Relaxed point defects in AlSi29C29N (Cm)

Each is one defect in a periodic cell, named by the atoms that it adds and removes. Nearby atoms may have rearranged, and its site needn't be the most stable one. Unless it was free, the lattice is the bulk crystal's, which may come from another functional.

N in place of one Al atom (Al2C87N4Si87, charge +2), loosely relaxed in r2SCAN:
180
Lattice="0 -9.2259 0 7.9977 -4.613 -0.0023 -0.0073 0 25.2331" pbc="T T T"
Si 5.391 -12.24 0.03
Si 2.614 -7.731 0.016
Si 5.388 -6.221 0.027
Si 2.609 -1.509 0.019
N 4.85 -9.238 0.172
C 5.144 -9.238 1.61
C 7.962 -10.752 1.834
C 7.969 -7.695 1.836
C 2.6 -7.698 1.876
C 5.31 -6.136 1.88
C 2.662 -4.609 1.95
C 7.984 -4.612 1.943
C 5.31 -3.091 1.881
C 2.607 -1.526 1.878
Si 7.101 -9.22 2.432
Si 7.104 -12.311 2.517
Si 4.385 -10.805 2.488
Si 4.383 -7.648 2.488
Si 1.751 -6.118 2.522
Si 7.104 -6.144 2.517
Si 4.411 -4.615 2.544
Si 1.752 -3.102 2.519
Si 1.729 -9.23 2.558
C 7.055 -9.23 4.336
C 7.085 -12.303 4.404
C 4.421 -10.763 4.373
C 1.759 -9.233 4.429
C 4.42 -7.7 4.37
C 1.746 -6.16 4.407
C 7.084 -6.162 4.404
C 4.431 -4.621 4.422
C 1.747 -3.078 4.407
Si 7.963 -10.769 5.026
Si 5.299 -9.23 5.029
Si 2.635 -7.694 5.045
Si 7.966 -7.69 5.028
Si 5.317 -6.156 5.044
Si 2.642 -4.616 5.042
Si 7.972 -4.617 5.044
Si 5.314 -3.077 5.041
Si 2.636 -1.542 5.045
C 7.974 -10.754 6.919
C 5.311 -9.224 6.918
C 2.65 -7.683 6.932
C 7.974 -7.692 6.922
C 5.312 -6.152 6.932
C 2.647 -4.61 6.932
C 7.977 -4.61 6.932
C 5.312 -3.068 6.93
C 2.651 -1.538 6.933
Si 7.09 -12.299 7.564
Si 4.426 -10.765 7.57
Si 1.761 -9.227 7.566
Si 7.089 -9.226 7.565
Si 4.427 -7.69 7.568
Si 7.091 -6.154 7.564
Si 1.758 -6.147 7.564
Si 4.425 -4.613 7.565
Si 1.759 -3.079 7.565
C 7.1 -12.307 9.459
C 4.434 -10.77 9.463
C 1.769 -9.234 9.461
C 7.098 -9.233 9.459
C 4.434 -7.697 9.461
C 1.766 -6.158 9.46
C 7.1 -6.159 9.46
C 4.435 -4.62 9.46
C 1.766 -3.082 9.461
Si 7.988 -10.767 10.09
Si 5.323 -9.23 10.094
Si 2.657 -7.693 10.091
Si 7.989 -7.693 10.091
Si 5.324 -6.155 10.091
Si 2.657 -4.617 10.09
Si 7.989 -4.617 10.089
Si 5.324 -3.079 10.091
Si 2.657 -1.542 10.092
C 5.329 -12.298 11.99
C 2.663 -10.76 11.992
C -0.004 -9.222 11.991
C 5.329 -9.222 11.991
C 2.662 -7.684 11.99
C -0.003 -6.147 11.991
C 5.329 -6.147 11.99
C 2.663 -4.609 11.991
C -0.004 -3.072 11.992
Si 7.108 -12.301 12.617
Si 4.442 -10.764 12.619
Si 1.775 -9.226 12.619
Si 7.109 -9.226 12.618
Si 4.442 -7.688 12.617
Si 1.776 -6.151 12.619
Si 7.107 -6.15 12.618
Si 4.442 -4.613 12.618
Si 1.776 -3.075 12.619
C 7.116 -12.309 14.52
C 4.451 -10.771 14.521
C 1.785 -9.234 14.522
C 7.118 -9.233 14.521
C 4.451 -7.696 14.519
C 1.786 -6.158 14.522
C 7.116 -6.158 14.521
C 4.451 -4.62 14.521
C 1.786 -3.083 14.522
Si 5.34 -12.305 15.144
Si 2.675 -10.767 15.145
Si 0.007 -9.23 15.146
Si 5.341 -9.23 15.141
Si 2.675 -7.693 15.144
Si 0.009 -6.156 15.145
Si 5.339 -6.155 15.144
Si 2.675 -4.617 15.145
Si 0.009 -3.078 15.146
C 5.347 -9.223 17.047
C 5.343 -12.298 17.054
C 2.681 -10.759 17.052
C 0.01 -9.223 17.055
C 2.68 -7.687 17.052
C 0.015 -6.15 17.054
C 5.344 -6.148 17.053
C 2.68 -4.61 17.053
C 0.015 -3.069 17.055
Si 7.12 -12.303 17.67
Si 4.46 -10.761 17.666
Si 1.79 -9.227 17.667
Si 7.127 -9.226 17.66
Si 4.46 -7.692 17.665
Si 1.796 -6.152 17.668
Si 7.12 -6.15 17.67
Si 4.458 -4.614 17.671
Si 1.796 -3.075 17.669
C 7.124 -12.308 19.588
C 4.471 -10.761 19.582
C 1.794 -9.233 19.58
C 7.142 -9.232 19.565
C 4.47 -7.703 19.581
C 1.81 -6.16 19.581
C 7.124 -6.156 19.589
C 4.467 -4.621 19.591
C 1.809 -3.078 19.582
Si 5.341 -12.297 20.198
Si 2.696 -10.758 20.186
Si 0.017 -9.228 20.198
Si 5.378 -9.228 20.188
Si 2.695 -7.7 20.185
Si 0.029 -6.153 20.181
Si 5.342 -6.163 20.199
Si 2.691 -4.615 20.199
Si 0.028 -3.078 20.182
C 5.332 -12.279 22.14
C 2.71 -10.736 22.107
C 0.013 -9.223 22.131
C 5.426 -9.222 22.12
C 2.709 -7.71 22.107
C 0.043 -6.153 22.073
C 5.332 -6.166 22.143
C 2.702 -4.609 22.127
C 0.044 -3.064 22.074
Si 7.125 -12.272 22.706
Si 4.483 -10.693 22.73
Si 1.796 -9.226 22.688
Si 7.219 -9.225 22.725
Si 4.482 -7.758 22.731
Si 1.814 -6.174 22.701
Si 7.124 -6.179 22.71
Si 4.479 -4.612 22.715
Si 1.813 -3.052 22.701
N 7.466 -9.226 24.484
C 7.071 -12.195 24.564
N 1.836 -9.23 24.572
C 1.813 -6.266 24.562
C 7.065 -6.269 24.567
N 4.562 -4.616 24.582
C 1.813 -2.978 24.562
C 4.461 -10.525 24.722
C 4.458 -7.94 24.718
Si 0.044 -6.132 25.177
Al 2.69 -4.619 25.219
Al 7.952 -4.619 25.213
Si 0.044 -3.098 25.179

N in place of one Al atom (Al2C87N4Si87, charge -2), loosely relaxed in r2SCAN:
180
Lattice="0 -9.2259 0 7.9977 -4.613 -0.0023 -0.0073 0 25.2331" pbc="T T T"
Si 2.684 -10.702 0.024
Si 5.352 -12.183 0.071
N 5.494 -10.088 0.443
C 5.288 -9.431 1.765
C 7.961 -7.728 1.843
C 7.968 -10.776 1.869
C 2.618 -7.724 1.858
C 5.311 -6.177 1.857
C 5.287 -3.158 1.935
C 2.622 -1.549 1.911
C 2.656 -4.637 1.958
C 7.984 -4.629 1.956
Si 4.432 -7.788 2.338
Si 7.085 -12.33 2.501
Si 7.062 -9.275 2.465
Si 1.742 -9.246 2.523
Si 1.754 -6.172 2.478
Si 7.09 -6.176 2.475
Si 4.409 -4.683 2.526
Si 1.744 -3.12 2.489
Si 4.398 -10.852 2.553
C 4.432 -7.763 4.337
C 7.08 -12.336 4.423
C 1.761 -9.269 4.432
C 7.076 -9.268 4.393
C 1.751 -6.202 4.408
C 7.087 -6.199 4.403
C 4.426 -4.677 4.437
C 1.743 -3.115 4.416
C 4.402 -10.836 4.452
Si 7.973 -10.801 5.014
Si 5.302 -9.277 5.006
Si 2.657 -7.73 5
Si 7.966 -7.728 5.014
Si 5.31 -6.218 4.999
Si 2.64 -4.657 5.014
Si 7.973 -4.649 5.013
Si 5.307 -3.131 5.04
Si 2.631 -1.583 5.041
C 7.978 -10.786 6.933
C 5.311 -9.255 6.929
C 2.655 -7.712 6.927
C 7.976 -7.716 6.933
C 5.312 -6.188 6.927
C 2.645 -4.637 6.935
C 7.976 -4.639 6.933
C 5.313 -3.106 6.949
C 2.641 -1.565 6.949
Si 1.759 -9.251 7.548
Si 7.089 -9.254 7.548
Si 4.427 -7.721 7.549
Si 1.762 -6.178 7.545
Si 7.09 -6.18 7.545
Si 4.425 -4.648 7.546
Si 7.093 -12.33 7.55
Si 4.424 -10.794 7.551
Si 1.756 -3.106 7.554
C 7.1 -12.324 9.461
C 4.433 -10.787 9.462
C 1.767 -9.247 9.461
C 7.098 -9.25 9.46
C 4.433 -7.714 9.461
C 1.768 -6.175 9.459
C 7.099 -6.174 9.459
C 4.433 -4.64 9.46
C 1.766 -3.1 9.464
Si 7.989 -10.781 10.08
Si 5.322 -9.245 10.082
Si 2.657 -7.706 10.082
Si 7.987 -7.707 10.08
Si 5.322 -6.17 10.081
Si 2.656 -4.633 10.082
Si 7.988 -4.631 10.079
Si 5.322 -3.095 10.079
Si 2.656 -1.555 10.08
C 7.993 -10.765 11.985
C 5.327 -9.227 11.987
C 2.661 -7.69 11.986
C 7.992 -7.69 11.985
C 5.327 -6.153 11.986
C 2.661 -4.615 11.987
C 7.993 -4.615 11.984
C 5.327 -3.077 11.984
C 2.661 -1.538 11.986
Si 7.106 -12.305 12.612
Si 4.44 -10.767 12.613
Si 1.775 -9.229 12.615
Si 7.107 -9.229 12.614
Si 4.44 -7.692 12.614
Si 1.775 -6.155 12.615
Si 7.106 -6.154 12.613
Si 4.441 -4.617 12.613
Si 1.775 -3.078 12.614
C 7.114 -12.299 14.511
C 4.449 -10.761 14.511
C 1.783 -9.224 14.514
C 7.115 -9.223 14.513
C 4.449 -7.686 14.512
C 1.783 -6.148 14.514
C 7.114 -6.149 14.512
C 4.449 -4.61 14.512
C 1.784 -3.073 14.512
Si 5.337 -12.293 15.148
Si 2.673 -10.756 15.148
Si 0.006 -9.217 15.147
Si 5.338 -9.218 15.146
Si 2.672 -7.68 15.148
Si 0.006 -6.144 15.149
Si 5.337 -6.142 15.147
Si 2.672 -4.605 15.148
Si 0.008 -3.067 15.15
C 5.341 -12.274 17.041
C 2.679 -10.738 17.041
C 0.011 -9.199 17.037
C 5.343 -9.199 17.037
C 2.677 -7.663 17.041
C 0.01 -6.127 17.042
C 5.341 -6.124 17.039
C 2.676 -4.588 17.039
C 0.014 -3.048 17.042
Si 7.118 -12.281 17.682
Si 4.459 -10.736 17.685
Si 1.789 -9.204 17.681
Si 7.121 -9.202 17.676
Si 4.457 -7.665 17.684
Si 1.792 -6.126 17.683
Si 7.121 -6.123 17.677
Si 4.453 -4.587 17.683
Si 1.796 -3.051 17.684
C 7.12 -12.277 19.569
C 4.471 -10.723 19.573
C 1.796 -9.202 19.566
C 7.133 -9.194 19.555
C 4.464 -7.659 19.57
C 1.799 -6.121 19.568
C 7.128 -6.116 19.558
C 4.458 -4.578 19.57
C 1.81 -3.043 19.573
Si 5.339 -12.259 20.228
Si 2.701 -10.722 20.225
Si 0.022 -9.192 20.219
Si 5.364 -9.182 20.234
Si 2.683 -7.659 20.213
Si 0.017 -6.119 20.201
Si 5.348 -6.11 20.209
Si 2.687 -4.582 20.233
Si 0.026 -3.034 20.193
C 0.042 -3.007 22.05
C 5.328 -12.231 22.117
C 2.719 -10.695 22.117
C 0.024 -9.178 22.115
C 5.395 -9.142 22.123
C 2.679 -7.653 22.083
C 0.011 -6.107 22.059
C 5.349 -6.083 22.078
C 2.688 -4.57 22.137
Si 7.109 -12.24 22.733
Si 1.811 -9.178 22.727
Si 7.194 -9.159 22.721
Si 7.117 -6.124 22.72
Si 1.803 -3.003 22.741
Si 4.508 -10.644 22.82
Si 4.456 -7.621 22.783
Si 1.768 -6.133 22.762
Si 4.479 -4.562 22.754
N 7.526 -9.137 24.401
C 7.037 -12.198 24.566
N 1.845 -9.186 24.57
C 4.325 -7.503 24.56
C 1.663 -6.221 24.603
C 7.062 -6.199 24.562
N 4.548 -4.552 24.58
C 1.794 -2.916 24.585
C 4.446 -10.656 24.768
Al 7.974 -13.797 25.206
Si 7.873 -10.68 25.191
Si 2.662 -7.633 25.189
Si 5.318 -6.176 25.187
Al 2.664 -4.603 25.2
Si 0.023 -3.048 25.161

N in place of one Al atom (Al2C87N4Si87, charge +1, atomic moments summing to 0.7 μB), loosely relaxed in r2SCAN:
180
Lattice="0 -9.2259 0 7.9977 -4.613 -0.0023 -0.0073 0 25.2331" pbc="T T T"
Si 5.395 -12.227 0.028
Si 2.628 -10.733 0.018
Si 2.63 -7.727 0.018
Si 5.387 -6.226 0.025
N 4.866 -9.233 0.172
C 5.17 -9.231 1.638
C 7.967 -10.751 1.837
C 7.968 -7.696 1.837
C 2.595 -7.698 1.883
C 5.304 -6.141 1.881
C 7.975 -4.611 1.948
C 5.304 -3.084 1.882
C 2.6 -1.526 1.883
C 2.657 -4.61 1.952
Si 7.068 -9.226 2.405
Si 7.098 -12.306 2.51
Si 4.378 -10.788 2.482
Si 4.376 -7.669 2.481
Si 1.744 -6.127 2.516
Si 7.099 -6.148 2.51
Si 4.407 -4.616 2.536
Si 1.745 -3.1 2.514
Si 1.722 -9.23 2.553
C 7.051 -9.233 4.332
C 7.082 -12.301 4.402
C 4.416 -10.764 4.373
C 1.755 -9.234 4.429
C 4.415 -7.701 4.372
C 1.743 -6.161 4.407
C 7.081 -6.164 4.403
C 4.429 -4.62 4.419
C 1.743 -3.079 4.406
Si 7.961 -10.763 5.017
Si 5.299 -9.229 5.018
Si 2.634 -7.692 5.038
Si 7.961 -7.696 5.017
Si 5.312 -6.158 5.034
Si 2.639 -4.616 5.033
Si 7.969 -4.616 5.034
Si 5.311 -3.075 5.033
Si 2.635 -1.542 5.039
C 7.971 -10.754 6.917
C 5.308 -9.224 6.915
C 2.647 -7.684 6.93
C 7.972 -7.693 6.918
C 5.309 -6.153 6.927
C 2.645 -4.611 6.928
C 7.974 -4.611 6.928
C 5.309 -3.068 6.926
C 2.647 -1.537 6.931
Si 7.089 -12.3 7.556
Si 4.424 -10.764 7.562
Si 1.758 -9.227 7.56
Si 7.086 -9.227 7.558
Si 4.424 -7.691 7.561
Si 7.089 -6.155 7.557
Si 1.756 -6.149 7.557
Si 4.423 -4.614 7.557
Si 1.756 -3.08 7.558
C 7.099 -12.307 9.455
C 4.433 -10.77 9.458
C 1.767 -9.233 9.458
C 7.097 -9.233 9.456
C 4.433 -7.696 9.458
C 1.765 -6.158 9.457
C 7.099 -6.159 9.456
C 4.433 -4.62 9.456
C 1.765 -3.083 9.457
Si 7.987 -10.766 10.086
Si 5.322 -9.229 10.089
Si 2.656 -7.692 10.087
Si 7.987 -7.692 10.087
Si 5.322 -6.154 10.087
Si 2.656 -4.616 10.087
Si 7.988 -4.616 10.084
Si 5.322 -3.079 10.087
Si 2.656 -1.541 10.087
C 5.329 -12.299 11.988
C 2.662 -10.761 11.989
C -0.004 -9.223 11.989
C 5.329 -9.224 11.989
C 2.662 -7.686 11.989
C -0.004 -6.148 11.99
C 5.329 -6.148 11.988
C 2.663 -4.61 11.989
C -0.003 -3.073 11.991
Si 7.108 -12.303 12.615
Si 4.442 -10.765 12.615
Si 1.776 -9.227 12.616
Si 7.109 -9.227 12.616
Si 4.442 -7.689 12.615
Si 1.776 -6.152 12.617
Si 7.108 -6.152 12.616
Si 4.443 -4.614 12.616
Si 1.776 -3.076 12.617
C 7.117 -12.309 14.52
C 4.452 -10.771 14.519
C 1.785 -9.233 14.522
C 7.119 -9.233 14.521
C 4.452 -7.695 14.519
C 1.786 -6.158 14.521
C 7.117 -6.158 14.521
C 4.452 -4.62 14.521
C 1.786 -3.083 14.522
Si 5.34 -12.305 15.144
Si 2.676 -10.767 15.144
Si 0.008 -9.229 15.146
Si 5.341 -9.229 15.141
Si 2.676 -7.692 15.144
Si 0.01 -6.155 15.146
Si 5.34 -6.154 15.145
Si 2.676 -4.617 15.146
Si 0.01 -3.077 15.147
C 5.349 -9.223 17.047
C 5.345 -12.298 17.053
C 2.682 -10.759 17.052
C 0.013 -9.223 17.055
C 2.682 -7.687 17.052
C 0.017 -6.151 17.054
C 5.346 -6.148 17.053
C 2.682 -4.61 17.054
C 0.017 -3.069 17.055
Si 7.122 -12.304 17.675
Si 4.462 -10.762 17.671
Si 1.792 -9.227 17.671
Si 7.128 -9.227 17.665
Si 4.462 -7.692 17.67
Si 1.798 -6.153 17.673
Si 7.123 -6.15 17.675
Si 4.461 -4.614 17.676
Si 1.798 -3.075 17.674
C 7.127 -12.308 19.589
C 4.474 -10.761 19.583
C 1.797 -9.233 19.581
C 7.144 -9.232 19.566
C 4.473 -7.702 19.582
C 1.812 -6.16 19.583
C 7.127 -6.156 19.59
C 4.47 -4.62 19.592
C 1.812 -3.078 19.583
Si 5.345 -12.296 20.208
Si 2.7 -10.757 20.197
Si 0.021 -9.228 20.207
Si 5.379 -9.227 20.198
Si 2.698 -7.7 20.196
Si 0.031 -6.153 20.188
Si 5.345 -6.162 20.208
Si 2.694 -4.615 20.207
Si 0.031 -3.078 20.189
C 5.337 -12.28 22.141
C 2.714 -10.735 22.111
C 0.018 -9.223 22.132
C 5.427 -9.22 22.122
C 2.712 -7.709 22.112
C 0.045 -6.153 22.076
C 5.336 -6.166 22.142
C 2.704 -4.609 22.129
C 0.046 -3.066 22.077
Si 7.129 -12.274 22.716
Si 4.49 -10.695 22.748
Si 1.801 -9.226 22.703
Si 7.218 -9.226 22.734
Si 1.815 -6.175 22.713
Si 7.127 -6.178 22.719
Si 4.482 -4.612 22.722
Si 1.816 -3.051 22.713
Si 4.486 -7.756 22.75
N 7.465 -9.228 24.488
C 7.078 -12.2 24.569
N 1.833 -9.23 24.577
C 1.812 -6.262 24.568
C 7.07 -6.268 24.571
N 4.562 -4.615 24.582
C 1.814 -2.975 24.568
C 4.449 -10.54 24.722
C 4.443 -7.924 24.721
Si 0.047 -6.131 25.182
Al 2.689 -4.617 25.224
Al 7.958 -4.618 25.219
Si 0.047 -3.099 25.183

N in place of one Al atom (Al2C87N4Si87, charge -1, atomic moments summing to 0.7 μB), loosely relaxed in r2SCAN:
180
Lattice="0 -9.2259 0 7.9977 -4.613 -0.0023 -0.0073 0 25.2331" pbc="T T T"
Si 5.357 -12.272 0.026
Si 2.649 -10.692 0.026
N 5.425 -10.036 0.447
C 5.272 -9.399 1.755
C 7.958 -7.724 1.846
C 7.964 -10.775 1.859
C 2.604 -7.718 1.855
C 5.309 -6.182 1.856
C 5.292 -3.151 1.906
C 2.611 -1.543 1.908
C 2.654 -4.633 1.954
C 7.979 -4.63 1.952
Si 4.4 -7.762 2.366
Si 7.089 -12.331 2.503
Si 4.377 -10.864 2.549
Si 7.074 -9.271 2.467
Si 1.732 -9.239 2.532
Si 1.749 -6.165 2.486
Si 7.089 -6.174 2.486
Si 4.407 -4.678 2.524
Si 1.739 -3.12 2.498
C 4.428 -7.751 4.338
C 7.082 -12.328 4.415
C 4.411 -10.818 4.431
C 1.76 -9.26 4.43
C 7.076 -9.261 4.385
C 1.751 -6.193 4.405
C 7.087 -6.192 4.403
C 4.429 -4.663 4.427
C 1.746 -3.107 4.413
Si 7.974 -10.794 5.021
Si 5.306 -9.262 5.014
Si 2.653 -7.721 5.01
Si 7.968 -7.72 5.02
Si 5.312 -6.205 5.007
Si 2.642 -4.648 5.02
Si 7.973 -4.642 5.021
Si 5.313 -3.121 5.042
Si 2.632 -1.572 5.042
C 7.979 -10.78 6.931
C 5.312 -9.247 6.926
C 2.656 -7.706 6.926
C 7.978 -7.71 6.93
C 5.312 -6.181 6.924
C 2.647 -4.631 6.931
C 7.978 -4.632 6.932
C 5.314 -3.097 6.943
C 2.646 -1.559 6.943
Si 7.094 -12.323 7.555
Si 4.426 -10.787 7.557
Si 1.762 -9.245 7.552
Si 7.092 -9.248 7.553
Si 4.428 -7.713 7.555
Si 1.763 -6.172 7.55
Si 7.092 -6.174 7.55
Si 4.426 -4.641 7.55
Si 1.759 -3.1 7.557
C 7.102 -12.32 9.46
C 4.436 -10.783 9.462
C 1.77 -9.244 9.46
C 7.1 -9.246 9.459
C 4.436 -7.709 9.461
C 1.77 -6.171 9.458
C 7.101 -6.17 9.458
C 4.435 -4.635 9.458
C 1.769 -3.096 9.462
Si 7.991 -10.778 10.083
Si 5.325 -9.241 10.086
Si 2.658 -7.702 10.085
Si 7.99 -7.703 10.083
Si 5.325 -6.165 10.084
Si 2.659 -4.628 10.084
Si 7.99 -4.627 10.083
Si 5.325 -3.091 10.083
Si 2.658 -1.552 10.084
C 2.663 -10.762 11.987
C 5.33 -9.225 11.988
C 2.664 -7.688 11.988
C 5.33 -6.151 11.987
C -0.002 -6.15 11.988
C 2.664 -4.613 11.988
C -0.003 -3.075 11.988
C 5.329 -3.075 11.986
C -0.002 0 11.988
Si 7.109 -12.303 12.613
Si 4.443 -10.765 12.614
Si 1.777 -9.228 12.616
Si 7.109 -9.227 12.615
Si 4.443 -7.69 12.616
Si 1.777 -6.153 12.615
Si 7.109 -6.152 12.615
Si 4.443 -4.615 12.614
Si 1.777 -3.077 12.614
C 7.116 -12.299 14.514
C 4.451 -10.762 14.514
C 1.785 -9.224 14.516
C 7.117 -9.224 14.515
C 4.45 -7.686 14.515
C 1.785 -6.149 14.515
C 7.116 -6.149 14.515
C 4.45 -4.611 14.514
C 1.785 -3.074 14.514
Si 5.339 -12.294 15.146
Si 2.675 -10.757 15.146
Si 0.007 -9.218 15.146
Si 5.339 -9.219 15.144
Si 2.674 -7.681 15.147
Si 0.008 -6.145 15.148
Si 5.338 -6.143 15.146
Si 2.674 -4.606 15.146
Si 0.01 -3.068 15.148
C 5.343 -12.277 17.044
C 2.681 -10.74 17.044
C 0.012 -9.203 17.042
C 5.344 -9.202 17.039
C 2.678 -7.667 17.045
C 0.011 -6.13 17.045
C 5.343 -6.128 17.043
C 2.677 -4.59 17.042
C 0.015 -3.051 17.045
Si 7.12 -12.284 17.678
Si 4.46 -10.739 17.68
Si 1.791 -9.208 17.678
Si 7.122 -9.205 17.673
Si 4.458 -7.67 17.679
Si 1.792 -6.13 17.677
Si 7.123 -6.128 17.674
Si 4.455 -4.59 17.677
Si 1.797 -3.054 17.681
C 7.123 -12.281 19.574
C 4.472 -10.729 19.577
C 1.798 -9.208 19.571
C 7.132 -9.199 19.56
C 4.465 -7.665 19.573
C 1.8 -6.126 19.569
C 7.13 -6.123 19.563
C 4.459 -4.584 19.571
C 1.81 -3.047 19.579
Si 5.341 -12.266 20.216
Si 2.704 -10.728 20.22
Si 0.022 -9.198 20.212
Si 5.364 -9.189 20.227
Si 2.683 -7.664 20.204
Si 0.019 -6.122 20.197
Si 5.35 -6.117 20.2
Si 2.688 -4.588 20.222
Si 0.026 -3.043 20.192
C 5.333 -12.242 22.118
C 2.726 -10.702 22.131
C 0.025 -9.187 22.117
C 5.392 -9.154 22.132
C 2.68 -7.66 22.08
C 0.012 -6.11 22.065
C 5.35 -6.094 22.077
C 2.689 -4.576 22.133
C 0.04 -3.021 22.062
Si 7.117 -12.248 22.722
Si 1.811 -9.182 22.718
Si 7.186 -9.169 22.729
Si 1.774 -6.14 22.744
Si 7.118 -6.133 22.717
Si 4.478 -4.574 22.729
Si 1.804 -3.013 22.736
Si 4.516 -10.662 22.803
Si 4.454 -7.627 22.775
N 7.457 -9.157 24.447
C 7.042 -12.198 24.564
N 1.842 -9.188 24.569
C 4.325 -7.513 24.557
C 1.677 -6.222 24.588
C 7.062 -6.207 24.563
N 4.539 -4.556 24.57
C 1.793 -2.931 24.586
C 4.444 -10.657 24.79
Al 7.973 -13.807 25.207
Si 7.921 -10.701 25.186
Si 2.664 -7.635 25.19
Si 5.323 -6.199 25.19
Al 2.658 -4.611 25.203
Si 0.015 -3.057 25.171

N in place of one Si atom (Al3C87N4Si86, charge +1), loosely relaxed in r2SCAN:
180
Lattice="0 -9.2259 0 7.9977 -4.613 -0.0023 -0.0073 0 25.2331" pbc="T T T"
Si 5.345 -12.231 0.043
Si 2.665 -7.719 0.025
Al 2.588 -4.616 0.004
Al 0.059 -0.047 0.015
N 0.185 -6.614 0.162
C 0.065 -6.321 1.611
C 7.993 -7.725 1.832
C 5.343 -9.253 1.915
C 2.682 -7.748 1.883
C 5.325 -6.149 1.875
C 2.681 -4.63 1.949
C 5.313 -3.102 1.897
C 2.66 -1.548 1.875
C 0.02 -0.045 1.953
Si 7.099 -9.247 2.432
Si 7.092 -12.383 2.503
Si 4.442 -10.768 2.522
Si 4.474 -7.718 2.517
Si 1.827 -6.179 2.483
Si 7.104 -6.186 2.517
Si 4.43 -4.638 2.546
Si 1.776 -3.105 2.508
Si 1.775 -9.262 2.554
C 7.138 -9.282 4.349
C 7.112 -12.319 4.388
C 4.439 -10.797 4.411
C 1.79 -9.258 4.43
C 4.45 -7.71 4.407
C 1.768 -6.191 4.381
C 7.107 -6.193 4.408
C 4.455 -4.642 4.427
C 1.778 -3.095 4.403
Si 5.341 -9.257 5.017
Si 2.672 -7.716 5.043
Si 0.008 -6.183 5.037
Si 2.664 -4.635 5.029
Si 0.007 -3.109 5.028
Si 5.331 -3.095 5.045
Si 0.004 -0.03 5.035
Si 5.336 -6.177 5.053
Si 2.669 -1.566 5.054
C 5.339 -9.24 6.919
C 2.667 -7.698 6.935
C 0.001 -6.165 6.929
C 5.332 -6.164 6.941
C 2.663 -4.629 6.927
C 7.995 -4.626 6.928
C -0.003 -3.095 6.926
C 5.334 -3.087 6.936
C 2.666 -1.552 6.942
Si 7.11 -12.318 7.566
Si 4.446 -10.778 7.565
Si 1.776 -9.241 7.566
Si 7.11 -9.243 7.564
Si 4.447 -7.705 7.564
Si 1.778 -6.166 7.568
Si 7.109 -6.169 7.564
Si 4.442 -4.629 7.565
Si 1.776 -3.095 7.565
C 7.11 -12.316 9.462
C 4.445 -10.777 9.463
C 1.776 -9.24 9.463
C 7.109 -9.242 9.461
C 4.444 -7.706 9.462
C 1.777 -6.166 9.464
C 7.111 -6.167 9.461
C 4.442 -4.627 9.462
C 1.776 -3.092 9.463
Si 5.332 -9.236 10.094
Si 2.665 -7.699 10.093
Si -0.001 -6.161 10.095
Si 5.331 -6.161 10.09
Si 2.665 -4.623 10.094
Si -0.001 -3.086 10.094
Si 5.331 -3.085 10.092
Si 2.665 -1.548 10.091
Si -0.001 -0.01 10.094
C 7.993 -13.836 11.992
C 5.327 -12.298 11.992
C 2.661 -10.761 11.992
C 7.993 -10.76 11.992
C 5.328 -9.223 11.994
C 2.662 -7.685 11.993
C 7.993 -7.685 11.992
C 5.327 -6.148 11.991
C 2.661 -4.61 11.993
Si 7.105 -12.301 12.617
Si 4.439 -10.764 12.619
Si 1.774 -9.226 12.619
Si 7.105 -9.225 12.619
Si 4.439 -7.687 12.619
Si 1.773 -6.15 12.62
Si 7.105 -6.15 12.618
Si 4.439 -4.613 12.618
Si 1.773 -3.075 12.62
C 7.104 -12.299 14.521
C 4.439 -10.762 14.523
C 1.774 -9.225 14.523
C 7.105 -9.223 14.524
C 4.438 -7.686 14.523
C 1.772 -6.149 14.523
C 7.104 -6.149 14.522
C 4.439 -4.611 14.522
C 1.773 -3.074 14.524
Si 7.993 -13.831 15.142
Si 5.327 -12.295 15.145
Si 2.661 -10.758 15.147
Si 7.992 -10.757 15.144
Si 5.325 -9.219 15.144
Si 2.66 -7.681 15.146
Si 5.326 -6.143 15.146
Si 2.661 -4.607 15.144
Si -0.005 -3.067 15.148
C 7.989 -13.817 17.047
C 5.319 -9.205 17.05
C 5.324 -12.282 17.053
C 2.658 -10.746 17.056
C 7.988 -10.742 17.051
C 2.655 -7.667 17.053
C 7.99 -7.665 17.053
C 5.321 -6.129 17.055
C 2.657 -4.594 17.051
Si 7.102 -12.284 17.669
Si 4.438 -10.748 17.673
Si 1.767 -9.21 17.668
Si 7.096 -9.205 17.666
Si 4.432 -7.67 17.671
Si 1.768 -6.131 17.672
Si 7.101 -6.127 17.669
Si 4.431 -4.593 17.675
Si 1.772 -3.064 17.675
C 7.106 -12.278 19.582
C 4.441 -10.748 19.585
C 1.768 -9.211 19.576
C 7.092 -9.198 19.567
C 4.426 -7.666 19.579
C 1.763 -6.13 19.586
C 7.101 -6.12 19.576
C 4.429 -4.59 19.591
C 1.773 -3.067 19.588
Si 5.335 -12.281 20.203
Si 2.66 -10.745 20.188
Si 7.978 -10.723 20.186
Si -0.004 -9.194 20.204
Si 5.317 -9.196 20.2
Si 2.644 -7.665 20.192
Si 7.986 -7.659 20.182
Si 5.32 -6.123 20.188
Si 2.654 -4.603 20.224
C 5.346 -12.272 22.138
C 2.66 -10.739 22.087
C 7.951 -10.675 22.09
C 0.005 -9.172 22.145
C 5.299 -9.177 22.106
C 2.621 -7.654 22.104
C 7.982 -7.633 22.06
C 5.312 -6.101 22.084
C 2.649 -4.606 22.197
Si 7.147 -12.209 22.734
Si 4.433 -10.738 22.718
Si 1.796 -9.214 22.696
Si 7.077 -9.129 22.734
Si 4.403 -7.626 22.705
Si 7.083 -6.119 22.708
Si 4.457 -4.581 22.728
Si 1.742 -3.032 22.72
Si 1.672 -6.165 22.759
N 7.041 -8.971 24.459
C 4.399 -10.817 24.576
N 1.878 -9.229 24.57
C 4.319 -7.521 24.562
C 7.028 -6.137 24.565
N 4.549 -4.556 24.593
C 1.696 -2.989 24.571
C 7.22 -12.045 24.705
C 1.461 -6.33 24.717
Al 5.337 -9.168 25.171
Si 7.938 -7.664 25.161
Si 5.317 -6.118 25.224
Si 2.674 -1.576 25.226
